Relaxed crystal structures

TiRuTe (F-43m), relaxed in PBEsol:
{"group": "F-43m", "cell": {"a": 6.063}, "sites": [["Ti", "4a", 0, 0, 0], ["Te", "4b", 0.5, 0.5, 0.5], ["Ru", "4c", 0.25, 0.25, 0.25]]}

ScZr3Ru4Te4 (P-43m), relaxed in r2SCAN:
{"group": "P-43m", "cell": {"a": 6.291}, "sites": [["Sc", "1a", 0, 0, 0], ["Zr", "3c", 0, 0.5, 0.5], ["Te", "1b", 0.5, 0.5, 0.5], ["Te", "3d", 0.5, 0, 0], ["Ru", "4e", 0.2535, 0.2535, 0.2535]]}

Zr8Ru7OsTe8 (F-43m), relaxed in r2SCAN:
{"group": "F-43m", "cell": {"a": 12.593}, "sites": [["Os", "4a", 0, 0, 0], ["Ru", "4b", 0.5, 0.5, 0.5], ["Ru", "24g", -0.0006, 0.25, 0.25], ["Zr", "16e", 0.1254, 0.1254, 0.1254], ["Zr", "16e", 0.625, 0.625, 0.625], ["Te", "16e", 0.3751, 0.3751, 0.3751], ["Te", "16e", 0.8748, 0.8748, 0.8748]]}

ScRhZrRuTe2 (R3m), relaxed in PBEsol:
{"group": "R3m", "cell": {"a": 4.407, "c": 21.628}, "sites": [["Sc", "3a", 0, 0, 0], ["Zr", "3a", 0, 0, 0.4992], ["Ru", "3a", 0, 0, 0.1257], ["Rh", "3a", 0, 0, 0.6239], ["Te", "3a", 0, 0, 0.25], ["Te", "3a", 0, 0, 0.749]]}

YRhZrRuTe2 (R3m), relaxed in PBEsol:
{"group": "R3m", "cell": {"a": 4.47, "c": 22.106}, "sites": [["Y", "3a", 0, 0, 0], ["Zr", "3a", 0, 0, 0.5], ["Ru", "3a", 0, 0, 0.1284], ["Rh", "3a", 0, 0, 0.6205], ["Te", "3a", 0, 0, 0.2483], ["Te", "3a", 0, 0, 0.752]]}

ScRhZrRuTe2 (R3m), relaxed in r2SCAN:
{"group": "R3m", "cell": {"a": 4.44, "c": 21.802}, "sites": [["Sc", "3a", 0, 0, 0], ["Zr", "3a", 0, 0, 0.4991], ["Ru", "3a", 0, 0, 0.1258], ["Rh", "3a", 0, 0, 0.6238], ["Te", "3a", 0, 0, 0.25], ["Te", "3a", 0, 0, 0.7489]]}

ScRhZrRuTe2 (R3m), relaxed in r2SCAN:
{"group": "R3m", "cell": {"a": 4.442, "c": 43.585}, "sites": [["Sc", "3a", 0, 0, 0], ["Sc", "3a", 0, 0, 0.7496], ["Zr", "3a", 0, 0, 0.4992], ["Zr", "3a", 0, 0, 0.2495], ["Rh", "3a", 0, 0, 0.0616], ["Rh", "3a", 0, 0, 0.3117], ["Ru", "3a", 0, 0, 0.5626], ["Ru", "3a", 0, 0, 0.8127], ["Te", "3a", 0, 0, 0.1241], ["Te", "3a", 0, 0, 0.3746], ["Te", "3a", 0, 0, 0.6249], ["Te", "3a", 0, 0, 0.8744]]}

ScRhZrRuTe2 (P21/m), relaxed in r2SCAN:
{"group": "P2_1/m", "cell": {"a": 6.991, "b": 4.218, "c": 7.745, "beta": 89.14}, "sites": [["Zr", "2e", 0.0203, 0.25, 0.7052], ["Sc", "2e", 0.5221, 0.25, 0.8036], ["Ru", "2e", 0.1245, 0.25, 0.0665], ["Rh", "2e", 0.6363, 0.25, 0.433], ["Te", "2e", 0.7469, 0.25, 0.107], ["Te", "2e", 0.2535, 0.25, 0.3864]]}
